Relaxed surfaces of BiTaO4 (P-1)

Miller indices refer to the conventional cell with roughly a = 5.6 Å, b = 7.7 Å, c = 7.8 Å, alpha = 102.4°, beta = 90.0°, gamma = 93.4°. A slab's termination, or an adsorbate's site, needn't be the most stable one. Unless it was free, the lattice is the bulk crystal's, which may come from another functional.

A (001) slab (8 Bi, 32 O and 8 Ta atoms), relaxed in r2SCAN:
48
Lattice="5.5904 0 0 -0.4687 7.6796 0 0 0 29.3168" pbc="T T F"
O 1.603 5.424 7.482
Bi 3.527 6.549 8.008
O 5.233 1.039 8.156
O 2.763 0.573 8.503
O 4.94 3.857 8.539
Ta 3.947 2.242 8.87
O 2.167 3.072 8.934
Ta 1.077 4.687 9.075
O -0.157 6.284 9.578
O 2.624 5.833 9.813
Bi 1.09 0.58 9.948
O 4.344 1.943 10.611
O 0.876 4.191 11.133
Bi 3.997 5.424 11.647
O 2.459 0.277 11.899
O 4.691 7.408 12.14
Ta 3.949 1.299 12.584
O 2.972 2.993 12.664
Ta 1.191 3.738 12.947
O 0.105 2.197 13.024
O 2.425 5.502 13.273
O -0.149 5.089 13.525
Bi 0.959 7.079 13.791
O 3.527 0.749 14.326
O 1.552 3.494 14.991
Bi 3.652 4.844 15.526
O 4.76 6.833 15.792
O 2.185 6.421 16.044
O 4.974 2.046 16.293
Ta 3.888 0.505 16.37
O 2.107 1.25 16.653
Ta 1.13 2.944 16.732
O -0.08 4.515 17.176
O 2.62 3.966 17.417
Bi 0.613 6.499 17.67
O 4.203 0.052 18.184
O 0.735 2.3 18.705
Bi 3.989 3.663 19.369
O 1.986 6.09 19.503
O 4.768 5.638 19.739
Ta 3.534 7.235 20.242
O 2.912 1.171 20.383
Ta 1.132 2.001 20.446
O 0.139 0.386 20.778
O 2.316 3.67 20.813
O -0.154 3.204 21.161
Bi 1.083 5.373 21.309
O 3.008 6.498 21.835

A (001) slab (8 Bi, 32 O and 8 Ta atoms), relaxed in r2SCAN:
48
Lattice="5.5904 0 0 -0.4687 7.6796 0 0 0 29.3753" pbc="T T F"
O 0.684 4.486 7.523
Bi 4.144 5.423 7.999
O 2.618 0.227 8.131
O 4.752 7.425 8.48
O 3.027 3.001 8.585
Ta 3.958 1.272 8.884
O 0.138 2.216 9.082
Ta 1.259 3.741 9.099
O 2.47 5.45 9.568
O -0.25 5.092 9.775
Bi 0.969 7.113 9.912
O 3.478 0.929 10.599
O 1.503 3.484 11.186
Bi 3.662 4.922 11.737
O 4.767 6.926 11.953
O 2.212 6.507 12.299
Ta 3.903 0.543 12.633
O 4.971 2.106 12.572
O 2.141 1.326 12.965
Ta 1.121 2.991 12.983
O -0.099 4.588 13.385
O 2.598 4.071 13.64
Bi 0.634 6.543 13.907
O 4.291 0.046 14.396
O 0.767 2.478 14.979
Bi 3.955 3.661 15.468
O 1.991 6.133 15.736
O 4.688 5.617 15.99
O 2.917 1.199 16.41
Ta 3.468 7.213 16.392
Ta 1.155 1.981 16.742
O 0.087 0.419 16.803
O 2.377 3.697 17.077
O -0.177 3.278 17.422
Bi 0.927 5.283 17.639
O 3.086 6.72 18.189
O 1.58 1.595 18.777
Bi 3.621 3.092 19.464
O 4.84 5.112 19.6
O 2.119 4.754 19.807
O 4.92 0.308 20.293
Ta 3.331 6.463 20.277
Ta 1.1 1.253 20.491
O 1.562 7.203 20.79
O -0.163 2.78 20.895
O 2.44 2.298 21.244
Bi 0.445 4.781 21.376
O 3.906 5.718 21.853

A (1-20) slab (16 Bi, 64 O and 16 Ta atoms), relaxed in r2SCAN:
96
Lattice="7.8043 0 0 1.7201 13.0678 0 0 0 27.5844" pbc="T T F"
O 3.177 9.42 7.536
O 2.441 12.607 7.847
O 6.442 2.746 8.082
O 3.017 2.749 8.319
O 2.606 6.527 8.31
Bi 4.138 11.258 8.302
O 6.668 12.901 8.275
O 0.846 4.39 8.525
O 4.745 4.791 8.531
O 6.366 9.986 8.553
O 6.843 6.485 8.703
Ta 6.718 4.513 8.8
Ta 2.838 4.629 8.766
Bi 0.921 1.357 8.873
Bi 8.176 11.522 8.863
Ta 2.716 8.315 8.963
O 8.601 8.596 9.068
Bi 4.854 1.681 9.224
Ta 6.646 8.296 9.31
O 4.686 8.021 9.488
O 2.946 10.349 9.863
O 2.5 0.241 9.952
O 7.034 0.482 10.077
O 6.593 4.037 10.564
O 2.856 4.688 10.619
O 2.604 8.03 11.046
O 6.75 8.448 11.196
O 8.085 11.239 11.174
O 4.774 0.364 11.678
Bi 4.407 6.898 11.704
O 4.851 11.194 11.747
Ta 2.912 0.078 11.861
O 2.419 2.029 11.926
Ta 6.833 0.115 12.034
Bi 2.854 10.176 11.98
O 2.606 12.688 12.142
Bi 8.495 6.736 12.318
Ta 2.61 3.798 12.416
O 0.738 4.237 12.405
O 4.632 3.698 12.526
O 6.925 1.912 12.59
Ta 6.532 3.922 12.581
Bi 6.763 10.221 12.552
O 6.429 5.819 12.677
O 2.803 5.885 13.039
O 4.512 8.62 13.019
O 8.589 8.828 13.239
O 8.113 12.27 13.706
O 3.085 0.123 13.878
O 2.61 3.565 14.346
O 8.396 6.509 14.545
O 6.686 3.774 14.566
O 4.769 6.575 14.907
Bi 4.436 2.173 15.032
Ta 4.666 8.472 15.003
O 4.274 10.482 14.995
O 6.567 8.696 15.059
O 2.656 8.157 15.179
Ta 8.588 8.595 15.168
Bi 2.704 5.657 15.266
O 2.509 12.774 15.442
Bi 0.54 2.218 15.604
Ta 4.365 12.278 15.55
O 8.779 10.365 15.658
Ta 8.286 12.316 15.723
O 6.348 1.199 15.837
Bi 6.792 5.496 15.881
O 6.424 12.029 15.907
O 3.114 1.155 16.411
O 4.448 3.946 16.388
O 0.79 4.364 16.539
O 8.342 7.706 16.966
O 4.605 8.357 17.02
O 4.165 11.912 17.507
O 8.699 12.152 17.633
O 0.448 2.045 17.721
O 6.513 4.372 18.096
Ta 4.552 4.098 18.274
Bi 6.345 10.713 18.36
O 2.597 3.797 18.517
Ta 0.679 4.079 18.621
Bi 3.023 0.871 18.722
Bi 2.473 11.037 18.711
Ta 8.361 7.765 18.818
Ta 4.481 7.881 18.784
O 4.356 5.909 18.882
O 4.832 2.408 19.031
O 6.454 7.602 19.054
O 2.548 8.003 19.059
Bi 7.06 1.135 19.283
O 0.788 5.867 19.274
O 8.182 9.645 19.266
O 6.251 12.561 19.309
O 4.756 9.648 19.502
O 2.674 12.855 19.737
O 8.022 2.973 20.048

A (010) slab (8 Bi, 32 O and 8 Ta atoms), relaxed in r2SCAN:
48
Lattice="5.5904 0 0 0.0213 7.8042 0 0 0 28.297" pbc="T T F"
O 4.759 3.015 7.496
O 2.704 6.925 7.497
Bi 0.885 1.873 7.953
Bi 0.988 5.779 7.953
O 2.156 3.821 8.193
O 5.312 7.725 8.193
O 3.115 1.38 9.146
Ta 3.797 3.487 9.09
O 4.339 5.28 9.143
Ta 3.671 7.389 9.09
O 0.111 2.615 9.866
O 1.764 6.516 9.867
O 2.875 3.404 10.884
O 4.596 7.305 10.884
O 1.429 0.856 11.613
Ta 1.085 2.719 11.614
O 0.441 4.76 11.614
Ta 0.791 6.621 11.616
O 5.124 2.54 12.724
O 2.345 6.442 12.727
Bi 3.575 0.457 12.938
Bi 3.873 4.358 12.935
O 2.136 3.015 13.33
O 5.336 6.921 13.332
O 2.517 0.366 14.967
O 4.929 4.265 14.965
Bi 1.078 2.924 15.359
Bi 0.801 6.827 15.362
O 5.119 0.842 15.573
O 2.329 4.743 15.57
Ta 3.568 0.663 16.683
O 3.224 2.525 16.684
Ta 3.883 4.565 16.681
O 4.233 6.426 16.683
O 0.078 3.881 17.413
O 1.799 7.782 17.413
O 4.542 0.767 18.431
O 2.91 4.67 18.43
O 1.538 2.002 19.151
Ta 1.003 3.797 19.207
O 0.335 5.906 19.154
Ta 0.877 7.699 19.207
O 4.953 3.461 20.104
O 2.519 7.365 20.104
Bi 3.768 1.509 20.344
Bi 3.687 5.407 20.344
O 5.485 0.367 20.801
O 1.97 4.261 20.8

A (1-10) slab (12 Bi, 48 O and 12 Ta atoms), relaxed in r2SCAN:
72
Lattice="7.8043 0 0 1.7048 9.072 0 0 0 28.996" pbc="T T F"
O 3.144 5.218 7.552
Bi 4.366 7.253 7.722
O 2.885 0.18 8.442
Bi 8.54 7.468 8.406
O 6.954 0.571 8.455
O 6.24 6.471 8.497
O 8.509 5.189 9.159
Ta 2.678 4.718 9.259
O 2.853 7.042 9.301
O 2.512 2.866 9.379
O 4.694 4.62 9.686
Ta 6.571 4.917 9.707
Ta 2.968 1.068 10.096
O 6.991 3.07 10.054
Ta 6.869 1.154 10.22
O 4.856 1.26 10.188
O 8.205 8.011 10.417
O 0.947 0.801 10.561
O 4.844 8.321 10.985
O 2.644 5.259 11.226
O 6.673 5.643 11.381
Bi 2.91 7.542 11.611
O 2.998 1.925 12.041
Bi 6.799 7.848 12.129
O 6.54 0.794 12.258
Bi 4.353 4.292 12.391
Bi 8.457 4.397 12.935
O 4.405 6.357 13.049
O 8.55 6.64 13.163
O 6.407 3.509 13.449
O 0.756 1.986 13.762
Ta 2.643 1.569 13.862
O 2.819 3.819 13.912
Ta 6.578 1.681 14.009
O 4.17 8.782 14.026
O 4.668 1.451 14.22
O 6.5 7.233 14.776
Ta 4.591 7.003 14.987
O 8.703 8.974 14.97
O 8.349 4.865 15.084
Ta 8.525 7.115 15.134
O 2.608 6.698 15.234
O 4.761 5.176 15.547
O 2.618 2.045 15.833
O 6.763 2.327 15.947
Bi 2.711 4.288 16.061
Bi 6.816 4.392 16.605
O 4.628 7.89 16.738
Bi 4.369 0.836 16.867
O 8.17 6.759 16.955
Bi 0.454 1.142 17.385
O 4.495 3.041 17.615
O 0.72 3.426 17.77
O 6.324 0.363 18.011
O 2.417 7.883 18.435
O 2.963 0.673 18.579
O 6.312 7.424 18.808
Ta 4.299 7.531 18.776
O 4.178 5.614 18.942
Ta 8.2 7.616 18.9
Ta 4.597 3.767 19.289
O 6.475 4.065 19.31
O 8.656 5.818 19.617
O 0.511 1.642 19.695
Ta 8.49 3.966 19.737
O 2.659 3.495 19.837
O 4.928 2.213 20.499
O 4.214 8.113 20.541
Bi 2.628 1.216 20.59
O 8.283 8.504 20.554
Bi 6.802 1.431 21.274
O 8.025 3.466 21.444
